Relaxed structures: P6/mmm La10Si8O3(10-10) on I41/amd Mo2N(101)

2 cells of La10Si8O3(10-10) on 5 of Mo2N(101), with [0001] along [10-1]; the film is strained by −2.8% and −3.6% in the plane and +3.2% along its normal. The learned potential PET-MAD placed the film on the substrate, for up to three pairs of terminations. DFT then relaxed up to 6 Å on each side of the interface, with the rest of the substrate held and the rest of the film rigid, and the same atoms of each slab alone.

The interface (40 La, 80 Mo, 40 N, 12 O and 32 Si atoms), relaxed in r2SCAN+rVV10:
204
Lattice="0 8.9848 0 -10.6381 4.4924 0 0 0 48" pbc="T T F"
N -2.135 1.973 7.351
N -8.518 6.466 7.351
N -4.263 6.466 7.351
N -0.008 6.466 7.351
N -6.391 10.958 7.351
Mo -4.26 1.972 7.575
Mo -0.005 1.972 7.575
Mo -6.388 6.464 7.575
Mo -2.133 6.464 7.575
Mo -8.515 10.957 7.575
N -0.007 0.134 8.226
N -6.389 4.626 8.226
N -2.134 4.626 8.226
N -8.517 9.119 8.226
N -4.262 9.119 8.226
Mo -8.514 4.707 8.393
Mo -4.259 4.707 8.393
Mo -0.004 4.707 8.393
Mo -6.386 9.199 8.393
Mo -2.131 9.199 8.393
Mo -6.38 2.884 9.226
Mo -2.125 2.884 9.226
Mo -8.508 7.376 9.226
Mo -4.253 7.376 9.226
Mo -10.636 11.869 9.226
Mo -0.001 1.282 10.101
Mo -6.384 5.774 10.101
Mo -2.129 5.774 10.101
Mo -8.512 10.267 10.101
Mo -4.256 10.267 10.101
Mo -8.511 4.1 11.03
Mo -4.256 4.1 11.03
Mo 0 4.1 11.03
Mo -6.383 8.593 11.03
Mo -2.128 8.593 11.03
N -6.389 3.945 11.124
N -2.134 3.945 11.124
N -8.517 8.438 11.124
N -4.261 8.438 11.124
N -0.006 8.438 11.124
N -4.259 2.214 12.005
N -0.004 2.214 12.005
N -6.387 6.706 12.005
N -2.132 6.706 12.005
N -8.514 11.199 12.005
Mo -2.128 2.106 12.087
Mo -8.511 6.599 12.087
Mo -4.255 6.599 12.087
Mo 0 6.599 12.087
Mo -6.383 11.091 12.087
Mo 0 0.364 13.024
Mo -6.383 4.856 13.024
Mo -2.128 4.856 13.024
Mo -8.511 9.349 13.024
Mo -4.255 9.349 13.024
Mo -4.255 3.31 13.856
Mo 0 3.31 13.856
Mo -6.383 7.802 13.856
Mo -2.128 7.802 13.856
Mo -8.511 12.295 13.856
N 0 1.47 14.846
Mo -2.128 1.567 14.793
N -6.383 5.962 14.846
N -2.128 5.962 14.846
Mo -8.511 6.06 14.793
Mo -4.255 6.06 14.793
Mo 0 6.06 14.793
N -8.511 10.454 14.846
N -4.255 10.454 14.846
Mo -6.383 10.552 14.793
Mo -6.383 4.122 15.835
Mo -2.128 4.122 15.835
N -8.511 4.22 15.782
N -4.255 4.22 15.782
N 0 4.22 15.782
Mo -8.511 8.614 15.835
Mo -4.255 8.614 15.835
Mo 0 8.614 15.835
N -6.383 8.712 15.782
N -2.128 8.712 15.782
Mo -4.25 2.357 16.766
Mo -0.02 2.358 16.765
Mo -6.41 6.854 16.782
Mo -2.126 6.858 16.791
Mo -8.483 11.344 16.78
Mo -8.523 5.286 17.61
Mo -4.261 5.309 17.599
Mo -10.619 9.799 17.603
Mo -6.361 9.777 17.611
Mo -2.126 9.778 17.599
Mo -6.396 3.601 18.416
Mo -2.124 3.59 18.433
Mo -8.498 8.093 18.42
Mo -4.241 8.143 18.526
Mo -0.01 8.144 18.523
N -4.256 3.468 18.573
N -6.359 7.928 18.615
N -2.124 7.93 18.624
N -10.627 7.958 18.577
N -8.526 12.422 18.614
N -4.267 6.305 19.502
N -10.633 10.799 19.501
Mo -0.008 1.604 19.568
N -2.13 1.873 19.621
Mo -6.391 6.039 19.584
Mo -2.13 6.075 19.641
N -8.508 6.353 19.592
Mo -8.506 10.534 19.584
Mo -4.249 10.59 19.564
N -6.391 10.845 19.59
Mo -8.517 4.426 20.405
Mo -4.26 4.386 20.409
Mo -0.006 4.386 20.409
Mo -6.387 8.919 20.401
Mo -2.133 8.932 20.441
Mo -6.399 3.113 21.213
Mo -8.488 7.607 21.215
Mo -2.128 3.082 21.285
Mo -4.26 7.297 21.252
Mo -10.626 11.79 21.252
Si -2.123 7.696 22.694
La -0.077 1.2 22.843
Si -6.285 7.893 22.776
La -4.173 10.177 22.844
Si -8.604 12.395 22.783
La -4.164 5.181 23.229
La -0.08 5.186 23.235
Si -6.427 3.079 23.669
Si -8.459 7.581 23.672
Si -2.125 3.106 24.107
La -7.436 5.38 25.43
La -7.457 9.877 25.436
La -4.539 7.718 25.539
La -10.357 12.221 25.527
La -4.618 3.165 25.978
La -10.271 7.661 25.98
O -4.848 5.522 26.19
O -10.06 10.023 26.177
O -10.067 5.357 26.322
O -4.814 9.842 26.321
La -2.126 0.952 26.918
La -2.125 5.448 26.911
Si -7.497 3.178 27.612
Si -7.397 7.671 27.609
Si -3.297 3.178 28.724
Si -0.959 3.195 28.724
La -9.451 5.448 28.744
La -5.443 5.414 28.742
Si -3.297 7.67 28.724
Si -0.959 7.688 28.724
La -9.451 9.94 28.744
La -5.443 9.906 28.742
La -7.439 3.184 30.707
La -7.439 7.677 30.707
La -2.124 0.936 30.841
Si -4.404 3.161 30.837
La -2.124 5.429 30.841
Si -10.485 7.693 30.837
Si -4.404 7.654 30.837
Si -10.485 12.185 30.837
O -7.449 5.431 31.035
O -7.449 9.924 31.035
La -9.377 5.444 32.799
La -5.517 5.411 32.8
La -9.377 9.936 32.799
La -5.517 9.903 32.8
Si -3.306 3.172 32.972
Si -0.947 3.194 32.975
Si -3.306 7.664 32.972
Si -0.947 7.686 32.975
Si -7.438 3.181 34.066
Si -7.438 7.674 34.066
La -2.122 0.939 34.971
La -2.122 5.431 34.971
La -4.793 3.184 35.676
La -10.068 7.674 35.674
La -4.793 7.676 35.676
La -10.068 12.166 35.674
O -10.148 5.428 35.993
O -4.795 5.431 36.004
O -10.148 9.921 35.993
O -4.795 9.924 36.004
La -7.44 5.43 36.569
La -7.44 9.923 36.569
Si -2.128 3.183 37.368
Si -2.128 7.676 37.368
Si -6.272 3.181 38.502
Si -8.619 7.675 38.5
Si -6.272 7.674 38.502
Si -8.619 12.167 38.5
La -0.214 0.936 38.568
La -4.04 5.43 38.572
La -0.214 5.429 38.568
La -4.04 9.922 38.572
O -2.127 0.937 40.136
O -2.127 5.429 40.136
La -7.44 5.428 40.529
La -7.44 9.92 40.529
Si -5.234 3.18 40.584
Si -9.659 7.673 40.578
Si -5.234 7.672 40.584
Si -9.659 12.165 40.578
La -2.122 3.189 40.813
La -2.122 7.682 40.813

The strained slab of P6/mmm La10Si8O3(10-10) alone (40 La, 12 O and 32 Si atoms), relaxed in r2SCAN+rVV10:
84
Lattice="0 8.9848 0 -10.6381 4.4924 0 0 0 30.72" pbc="T T F"
La -0.133 1.004 6.529
La -4.115 5.5 6.53
La -0.133 5.496 6.529
La -4.116 9.994 6.53
Si -6.274 3.252 6.563
Si -8.613 7.745 6.563
Si -6.274 7.744 6.564
Si -8.612 12.237 6.563
Si -2.125 3.252 7.444
Si -2.125 7.745 7.443
La -7.445 5.498 8.336
La -7.445 9.99 8.337
O -10.393 5.5 8.992
O -4.493 5.497 8.995
O -10.393 9.992 8.992
O -4.493 9.989 8.996
La -4.857 3.251 9.314
La -10.03 7.745 9.313
La -4.856 7.744 9.313
La -10.031 12.238 9.313
La -2.123 1.007 10.002
La -2.123 5.499 10.002
Si -7.444 3.251 10.954
Si -7.443 7.743 10.954
Si -3.292 3.244 12.073
Si -0.954 3.261 12.073
La -9.445 5.514 12.092
La -5.438 5.48 12.091
Si -3.292 7.737 12.073
Si -0.954 7.754 12.073
La -9.445 10.007 12.092
La -5.438 9.973 12.091
La -7.434 3.251 14.056
La -7.434 7.743 14.056
La -2.118 1.003 14.189
Si -4.399 3.228 14.185
La -2.118 5.495 14.189
Si -4.399 7.72 14.185
Si -10.479 7.759 14.185
Si -10.479 12.252 14.185
O -7.443 5.498 14.383
O -7.443 9.99 14.383
La -9.372 5.51 16.147
La -5.512 5.477 16.149
La -9.372 10.003 16.147
La -5.512 9.97 16.149
Si -3.301 3.238 16.32
Si -0.941 3.26 16.324
Si -3.301 7.731 16.32
Si -0.941 7.753 16.324
Si -7.433 3.248 17.415
Si -7.433 7.74 17.415
La -2.116 1.005 18.319
La -2.116 5.497 18.319
La -4.788 3.25 19.025
La -10.062 7.74 19.023
La -4.788 7.743 19.025
La -10.062 12.233 19.023
O -10.143 5.495 19.342
O -10.143 9.987 19.342
O -4.79 5.498 19.352
O -4.79 9.99 19.352
La -7.434 5.497 19.917
La -7.434 9.989 19.917
Si -2.122 3.25 20.716
Si -2.122 7.742 20.716
Si -8.613 7.741 21.849
Si -8.613 12.233 21.849
La -0.209 1.003 21.917
Si -6.267 3.248 21.85
La -4.035 5.497 21.921
La -0.209 5.495 21.917
Si -6.267 7.74 21.85
La -4.035 9.989 21.921
O -2.122 1.003 23.484
O -2.122 5.495 23.484
Si -5.228 3.246 23.932
La -7.435 5.494 23.877
Si -9.654 7.739 23.926
Si -5.228 7.739 23.932
La -7.435 9.986 23.877
Si -9.654 12.232 23.926
La -2.117 3.256 24.162
La -2.117 7.748 24.162

The interface (40 La, 80 Mo, 40 N, 12 O and 32 Si atoms), relaxed in r2SCAN+rVV10:
204
Lattice="0 8.9848 0 -10.6381 4.4924 0 0 0 48" pbc="T T F"
N -2.135 1.973 7.375
N -8.518 6.466 7.375
N -4.263 6.466 7.375
N -0.008 6.466 7.375
N -6.391 10.958 7.375
Mo -4.26 1.972 7.6
Mo -0.005 1.972 7.6
Mo -6.388 6.464 7.6
Mo -2.133 6.464 7.6
Mo -8.515 10.957 7.6
N -0.007 0.134 8.25
N -6.389 4.626 8.25
N -2.134 4.626 8.25
N -8.517 9.119 8.25
N -4.262 9.119 8.25
Mo -8.514 4.707 8.417
Mo -4.259 4.707 8.417
Mo -0.004 4.707 8.417
Mo -6.386 9.199 8.417
Mo -2.131 9.199 8.417
Mo -6.38 2.884 9.25
Mo -2.125 2.884 9.25
Mo -8.508 7.376 9.25
Mo -4.253 7.376 9.25
Mo -10.636 11.869 9.25
Mo -0.001 1.282 10.126
Mo -6.384 5.774 10.126
Mo -2.129 5.774 10.126
Mo -8.512 10.267 10.126
Mo -4.256 10.267 10.126
N -6.389 3.945 11.148
N -2.134 3.945 11.148
Mo -8.511 4.1 11.055
Mo -4.256 4.1 11.055
Mo 0 4.1 11.055
N -8.517 8.438 11.148
N -4.261 8.438 11.148
N -0.006 8.438 11.148
Mo -6.383 8.593 11.055
Mo -2.128 8.593 11.055
N -4.259 2.214 12.029
N -0.004 2.214 12.029
N -6.387 6.706 12.029
N -2.132 6.706 12.029
N -8.514 11.199 12.029
Mo -2.128 2.106 12.111
Mo -8.511 6.599 12.111
Mo -4.255 6.599 12.111
Mo 0 6.599 12.111
Mo -6.383 11.091 12.111
Mo 0 0.364 13.048
Mo -6.383 4.856 13.048
Mo -2.128 4.856 13.048
Mo -8.511 9.349 13.048
Mo -4.255 9.349 13.048
Mo -4.255 3.31 13.88
Mo 0 3.31 13.88
Mo -6.383 7.802 13.88
Mo -2.128 7.802 13.88
Mo -8.511 12.295 13.88
Mo -2.128 1.567 14.817
Mo -8.511 6.06 14.817
Mo -4.255 6.06 14.817
Mo 0 6.06 14.817
Mo -6.383 10.552 14.817
N 0 1.47 14.87
N -6.383 5.962 14.87
N -2.128 5.962 14.87
N -8.511 10.454 14.87
N -4.255 10.454 14.87
N -8.511 4.22 15.807
N -4.255 4.22 15.807
N 0 4.22 15.807
N -6.383 8.712 15.807
N -2.128 8.712 15.807
Mo -6.383 4.122 15.859
Mo -2.128 4.122 15.859
Mo -8.511 8.614 15.859
Mo -4.255 8.614 15.859
Mo 0 8.614 15.859
Mo -4.213 2.356 16.8
Mo -2.174 6.847 16.804
Mo -10.595 6.885 16.775
Mo -6.427 6.884 16.777
Mo -8.509 11.324 16.788
Mo -8.506 5.405 17.516
Mo -4.256 5.296 17.613
Mo -0.016 5.259 17.628
Mo -6.354 9.748 17.632
Mo -2.121 9.786 17.616
Mo -6.415 3.471 18.547
N -8.505 3.614 18.539
Mo -2.113 3.583 18.533
Mo -8.504 8.103 18.491
Mo -4.264 8.073 18.526
Mo -10.593 12.463 18.546
N -4.243 3.46 18.609
N -2.132 7.948 18.612
N -10.609 7.999 18.735
N -6.402 7.998 18.745
N -8.509 6.222 19.411
Mo -8.509 10.698 19.425
Mo -0.003 1.58 19.543
Mo -2.138 6.064 19.53
Mo -4.245 10.563 19.523
N -2.128 1.807 19.584
Mo -6.375 6.076 19.555
N -4.254 6.303 19.585
N -10.61 10.634 19.666
N -6.407 10.624 19.673
Mo -4.388 4.369 20.427
Mo -1.98 8.855 20.427
Mo -8.496 4.342 20.479
Mo -0.066 4.358 20.761
Mo -6.316 8.842 20.783
Mo -6.312 2.874 21.323
Mo -1.889 2.852 21.327
Mo -8.523 6.858 21.291
Mo -4.472 7.352 21.333
Mo -0.075 7.36 21.322
Si -0.051 0.934 22.07
Si -6.328 5.447 22.081
La -2.838 5.496 22.85
La -3.582 10.014 22.848
Si -10.573 10.124 23.122
Si -6.49 10.118 23.122
O -2.686 3.208 23.365
O -3.663 7.721 23.372
La -8.556 7.886 23.526
La -8.523 12.547 23.538
La -5.13 3.401 24.839
La -1.315 7.888 24.833
La -1.286 3.278 25.145
La -5.159 7.757 25.088
Si -9.729 10.143 25.432
Si -7.335 10.139 25.425
Si -9.704 5.589 25.563
Si -7.377 5.59 25.57
Si -3.203 5.565 26.3
Si -3.248 10.056 26.307
La -8.53 7.875 27.444
La -8.531 12.338 27.463
La -0.58 1.109 28.12
La -5.854 5.599 28.118
La -0.58 5.601 28.12
La -5.854 10.091 28.118
O -5.935 3.353 28.437
O -0.582 3.356 28.448
O -5.935 7.845 28.437
O -0.582 7.848 28.448
La -3.228 3.356 29
La -3.228 7.849 29
Si -8.552 5.601 29.826
Si -8.552 10.093 29.826
Si -2.065 1.12 30.951
La -6.549 3.338 30.969
Si -4.403 5.595 30.951
Si -2.065 5.612 30.951
La -6.549 7.831 30.969
La -10.557 7.865 30.97
Si -4.403 10.087 30.951
La -10.557 12.357 30.97
La -8.545 5.601 32.933
La -8.545 10.094 32.933
Si -0.952 1.125 33.063
La -3.229 3.353 33.067
Si -5.51 5.579 33.063
Si -0.952 5.617 33.063
La -3.229 7.846 33.067
Si -5.51 10.071 33.063
O -8.554 7.848 33.261
O -8.554 12.341 33.261
La -6.623 3.336 35.027
La -6.623 7.828 35.027
La -10.483 7.861 35.025
La -10.483 12.353 35.025
Si -2.052 1.119 35.202
Si -4.412 5.589 35.198
Si -2.052 5.611 35.202
Si -4.412 10.081 35.198
Si -8.554 5.597 36.27
Si -8.554 10.089 36.27
La -3.232 3.356 37.261
La -3.232 7.849 37.261
La -0.5 1.11 37.906
La -5.97 5.599 37.9
La -0.5 5.603 37.906
La -5.97 10.091 37.9
O -5.695 3.353 38.349
O -5.695 7.845 38.349
O -0.785 3.356 38.353
O -0.785 7.849 38.353
La -8.551 7.847 38.945
La -8.551 12.339 38.945
Si -3.237 5.596 39.734
Si -3.237 10.088 39.734
La -5.228 3.352 40.694
La -1.237 3.356 40.696
Si -9.721 5.6 40.71
Si -7.385 5.596 40.714
La -5.228 7.844 40.694
La -1.237 7.849 40.696
Si -9.721 10.092 40.71
Si -7.385 10.088 40.714

The strained slab of P6/mmm La10Si8O3(10-10) alone (40 La, 12 O and 32 Si atoms), relaxed in r2SCAN+rVV10:
84
Lattice="0 8.9848 0 -10.6381 4.4924 0 0 0 32" pbc="T T F"
La -3.22 5.587 7.066
La -3.221 10.079 7.068
Si -0.145 1.096 7.485
Si -6.308 5.582 7.48
Si -0.145 5.588 7.484
La -8.548 7.832 7.508
Si -6.307 10.074 7.48
La -8.548 12.324 7.508
O -3.224 3.339 7.781
O -3.224 7.83 7.781
La -5.119 3.338 9.322
La -1.336 3.341 9.332
La -5.119 7.83 9.322
La -1.336 7.833 9.331
Si -9.724 5.583 9.603
Si -7.36 5.587 9.602
Si -9.724 10.076 9.603
Si -7.36 10.079 9.602
Si -3.226 5.585 10.665
Si -3.226 10.078 10.663
La -8.537 7.832 11.585
La -8.537 12.324 11.585
La -0.582 1.094 12.315
La -5.856 5.583 12.313
La -0.582 5.586 12.315
La -5.856 10.076 12.313
O -5.937 3.338 12.632
O -0.584 3.341 12.642
O -5.937 7.83 12.632
O -0.584 7.833 12.642
La -3.23 3.341 13.195
La -3.23 7.834 13.195
Si -8.554 5.586 14.021
Si -8.554 10.078 14.021
Si -2.067 1.105 15.145
Si -4.405 5.58 15.146
Si -2.067 5.597 15.145
Si -4.405 10.072 15.146
La -6.551 3.323 15.164
La -10.559 7.85 15.165
La -6.551 7.816 15.164
La -10.559 12.342 15.165
La -8.547 5.586 17.128
La -8.547 10.079 17.128
Si -0.954 1.11 17.258
La -3.231 3.338 17.262
Si -5.512 5.563 17.258
Si -0.954 5.602 17.258
La -3.231 7.831 17.262
Si -5.512 10.056 17.258
O -8.556 7.833 17.456
O -8.556 12.326 17.456
La -6.625 3.321 19.221
La -10.485 7.846 19.22
La -6.625 7.813 19.221
La -10.485 12.338 19.22
Si -2.054 1.103 19.396
Si -4.414 5.574 19.393
Si -2.054 5.596 19.396
Si -4.414 10.066 19.393
Si -8.556 5.582 20.465
Si -8.556 10.074 20.465
La -3.234 3.341 21.456
La -3.234 7.833 21.456
La -0.502 1.095 22.1
La -5.973 5.584 22.095
La -0.502 5.587 22.1
La -5.973 10.076 22.095
O -5.697 3.337 22.543
O -0.788 3.341 22.548
O -5.697 7.83 22.543
O -0.788 7.834 22.548
La -8.553 7.832 23.14
La -8.553 12.324 23.14
Si -3.239 5.58 23.929
Si -3.239 10.073 23.929
La -5.229 3.337 24.889
La -1.239 3.341 24.891
Si -9.723 5.585 24.904
Si -7.387 5.581 24.909
La -5.229 7.829 24.889
La -1.239 7.834 24.891
Si -9.723 10.077 24.904
Si -7.387 10.073 24.909

The interface (40 La, 80 Mo, 40 N, 12 O and 32 Si atoms), relaxed in r2SCAN+rVV10:
204
Lattice="0 8.9848 0 -10.6381 4.4924 0 0 0 48" pbc="T T F"
N 0 0.082 7.16
N -6.383 4.574 7.16
N -2.128 4.574 7.16
N -8.511 9.067 7.16
N -4.255 9.067 7.16
Mo -8.51 4.817 7.365
Mo -4.255 4.817 7.365
Mo 0.001 4.817 7.365
Mo -6.382 9.309 7.365
Mo -2.127 9.309 7.365
Mo -6.379 2.863 8.177
Mo -2.124 2.863 8.177
Mo -8.507 7.355 8.177
Mo -4.252 7.356 8.177
Mo -10.635 11.848 8.177
Mo -10.633 5.812 8.931
Mo -6.377 5.812 8.931
Mo -2.122 5.812 8.931
Mo -8.505 10.304 8.931
Mo -4.25 10.304 8.931
Mo -8.507 4.06 9.797
Mo -4.252 4.06 9.797
Mo -10.635 8.553 9.797
Mo -6.379 8.553 9.797
Mo -2.124 8.553 9.797
N -6.386 3.928 9.947
N -2.131 3.928 9.947
N -8.513 8.42 9.947
N -4.258 8.42 9.947
N -0.003 8.42 9.947
N -4.258 2.241 10.877
N -0.003 2.241 10.877
N -6.386 6.734 10.877
N -2.131 6.734 10.877
N -8.513 11.226 10.877
Mo -2.126 2.125 11.027
Mo -8.509 6.617 11.027
Mo -4.254 6.617 11.027
Mo -10.637 11.11 11.027
Mo -6.381 11.11 11.027
Mo -10.635 4.888 11.865
Mo -6.379 4.888 11.865
Mo -2.124 4.888 11.865
Mo -8.507 9.381 11.865
Mo -4.252 9.381 11.865
Mo -4.255 3.31 12.697
Mo 0 3.31 12.697
Mo -6.383 7.802 12.697
Mo -2.128 7.802 12.697
Mo -8.511 12.295 12.697
Mo -2.128 1.567 13.634
Mo -8.511 6.06 13.634
Mo -4.255 6.06 13.634
Mo 0 6.06 13.634
Mo -6.383 10.552 13.634
N 0 1.47 13.686
N -6.383 5.962 13.686
N -2.128 5.962 13.686
N -8.511 10.454 13.686
N -4.255 10.454 13.686
N -8.511 4.22 14.623
N -4.255 4.22 14.623
N 0 4.22 14.623
N -6.383 8.712 14.623
N -2.128 8.712 14.623
Mo -6.383 4.122 14.676
Mo -2.128 4.122 14.676
Mo -8.511 8.614 14.676
Mo -4.255 8.614 14.676
Mo 0 8.614 14.676
Mo -4.255 2.379 15.613
Mo 0 2.379 15.613
Mo -6.383 6.872 15.613
Mo -2.128 6.872 15.613
Mo -8.511 11.364 15.613
Mo -8.505 5.324 16.43
Mo -4.252 5.312 16.433
Mo -0.009 5.325 16.431
Mo -6.388 9.807 16.422
Mo -2.125 9.808 16.422
Mo -6.391 3.522 17.334
Mo -2.121 3.523 17.334
Mo -4.255 8.027 17.331
N -4.252 3.487 17.419
N -10.628 8.003 17.436
Mo -8.508 8.03 17.353
N -6.378 7.989 17.443
N -2.126 7.989 17.442
Mo -0.002 8.025 17.353
N -8.515 12.495 17.437
N -2.128 1.681 18.364
Mo -0.004 1.672 18.424
Mo -6.395 6.149 18.44
Mo -2.114 6.148 18.436
N -8.512 6.203 18.4
N -4.255 6.205 18.362
Mo -4.252 10.64 18.449
N -10.635 10.691 18.404
Mo -8.505 10.654 18.423
N -6.378 10.666 18.362
Mo -8.549 4.405 19.431
Mo -4.256 4.417 19.377
Mo -10.601 8.89 19.435
Mo -6.38 8.89 19.426
Mo -2.122 8.889 19.427
Mo -6.391 2.868 20.101
Mo -2.125 2.859 20.107
Mo -4.257 7.378 20.119
Mo -8.506 7.396 20.165
Mo -0.009 7.398 20.165
Mo -2.186 5.143 21.031
Mo -6.333 5.154 21.026
Mo -0.022 0.796 21.084
Mo -8.489 9.774 21.082
Mo -4.258 9.819 21.082
N -2.144 1.062 21.238
N -8.478 5.601 21.225
N -4.258 5.589 21.157
N -0.039 5.598 21.22
N -6.373 10.05 21.234
La -6.242 7.848 22.73
La -2.274 7.851 22.73
Si -8.373 5.323 23.028
Si -0.137 5.339 23.026
La -6.222 2.838 23.155
La -2.285 2.834 23.164
Si -0.019 0.784 23.644
Si -8.494 9.756 23.644
Si -4.255 9.733 24.224
Si -4.252 5.316 24.432
La -9.599 7.543 25.386
La -9.548 12.04 25.373
La -6.924 5.35 25.691
La -1.581 5.353 25.694
La -1.732 0.789 25.982
La -6.781 9.773 25.982
O -6.979 3.105 26.328
O -1.519 3.11 26.328
O -7.009 7.513 26.468
O -1.488 7.519 26.463
La -4.255 3.136 26.859
La -4.252 7.481 26.863
Si -9.56 5.305 27.711
Si -9.582 9.8 27.711
La -0.937 3.077 28.806
Si -5.421 5.296 28.788
Si -3.083 5.313 28.788
La -7.567 7.535 28.807
La -0.937 7.57 28.806
Si -5.421 9.788 28.788
Si -3.083 9.805 28.788
La -7.567 12.028 28.807
La -9.579 5.307 30.771
La -9.579 9.799 30.771
Si -1.976 0.837 30.9
La -4.256 3.062 30.904
Si -6.533 5.29 30.9
Si -1.976 5.33 30.9
La -4.256 7.554 30.904
Si -6.533 9.783 30.9
O -9.569 7.552 31.098
O -9.569 12.044 31.098
La -0.863 3.08 32.864
La -7.641 7.54 32.862
La -0.863 7.572 32.864
La -7.641 12.032 32.862
Si -5.433 5.297 33.039
Si -3.074 5.319 33.035
Si -5.433 9.789 33.039
Si -3.074 9.811 33.035
Si -9.58 5.31 34.13
Si -9.58 9.802 34.13
La -4.258 3.06 35.034
La -4.258 7.552 35.034
La -1.587 0.815 35.74
La -6.95 5.309 35.738
La -1.587 5.307 35.74
La -6.95 9.802 35.738
O -6.87 3.063 36.057
O -1.585 3.06 36.068
O -6.87 7.555 36.057
O -1.585 7.552 36.068
La -9.578 7.553 36.632
La -9.578 12.045 36.632
Si -4.252 5.308 37.432
Si -4.252 9.8 37.432
Si -0.108 0.817 38.565
La -6.165 3.062 38.632
La -2.34 3.061 38.636
Si -8.399 5.309 38.564
Si -0.108 5.309 38.565
La -6.165 7.555 38.632
La -2.34 7.553 38.636
Si -8.399 9.801 38.564
O -4.253 3.062 40.199
O -4.253 7.554 40.199
Si -1.146 0.819 40.647
Si -7.359 5.31 40.641
Si -1.146 5.311 40.647
La -9.578 7.556 40.592
Si -7.359 9.803 40.641
La -9.578 12.048 40.592
La -4.258 5.302 40.877
La -4.258 9.794 40.877
